Relaxed structures: R-3m Pt2Te3(0001) on R-3m Bi2Se3(0001)

1 cell of Pt2Te3(0001) on 1 of Bi2Se3(0001), with [11-20] along [1-210]; the film is strained by +3.3% and +3.3% in the plane and −4.3% along its normal. The learned potential PET-MAD placed the film on the substrate, for up to three pairs of terminations. DFT then relaxed up to 6 Å on each side of the interface, with the rest of the substrate held and the rest of the film rigid, and the same atoms of each slab alone.

The interface (6 Bi, 4 Pt, 9 Se and 6 Te atoms), relaxed in r2SCAN+rVV10:
25
Lattice="4.1476 0 0 -2.0738 3.5919 0 0 0 57.6" pbc="T T F"
Se 0.008 0.007 7.185
Bi 2.08 1.204 8.724
Se 0.005 2.398 10.66
Bi 0 0 12.579
Se 2.074 1.197 14.138
Se 0 2.395 16.885
Bi 0 0 18.444
Se 2.074 1.197 20.379
Bi 0 2.395 22.314
Se 0 0 23.873
Se 2.074 1.197 26.62
Bi 0 2.395 28.179
Se 2.074 3.588 30.108
Bi 2.068 1.193 32.027
Se -0.003 2.389 33.588
Te 2.068 3.587 36.273
Pt 2.07 1.191 37.569
Te -0.005 2.389 38.884
Te 4.124 0.009 41.462
Pt 2.05 1.206 42.589
Pt -0.024 2.403 44.007
Te 4.124 0.008 45.136
Te 2.037 1.205 47.764
Pt -0.036 2.401 49.073
Te 4.112 0.007 50.392

The slab of R-3m Bi2Se3(0001) alone (6 Bi and 9 Se atoms), relaxed in r2SCAN+rVV10:
15
Lattice="4.1476 0 0 -2.0738 3.5919 0 0 0 40.32" pbc="T T F"
Se 0.008 0.007 6.965
Bi 2.08 1.204 8.504
Se 0.005 2.398 10.44
Bi 0 0 12.359
Se 2.074 1.197 13.918
Se 0 2.395 16.665
Bi 0 0 18.224
Se 2.074 1.197 20.159
Bi 0 2.395 22.094
Se 0 0 23.653
Se 2.074 1.197 26.4
Bi 0 2.395 27.959
Se 2.071 3.591 29.891
Bi 2.068 1.195 31.824
Se -0.003 2.393 33.37

The strained slab of R-3m Pt2Te3(0001) alone (4 Pt and 6 Te atoms), relaxed in r2SCAN+rVV10:
10
Lattice="4.1476 0 0 -2.0738 3.5919 0 0 0 28" pbc="T T F"
Te 2.062 3.582 6.903
Pt 2.06 1.188 8.222
Te -0.015 2.384 9.533
Te 4.142 0.004 12.167
Pt 2.068 1.201 13.294
Pt -0.006 2.398 14.711
Te 4.141 0.003 15.841
Te 2.055 1.2 18.468
Pt -0.018 2.396 19.777
Te 4.129 0.002 21.097
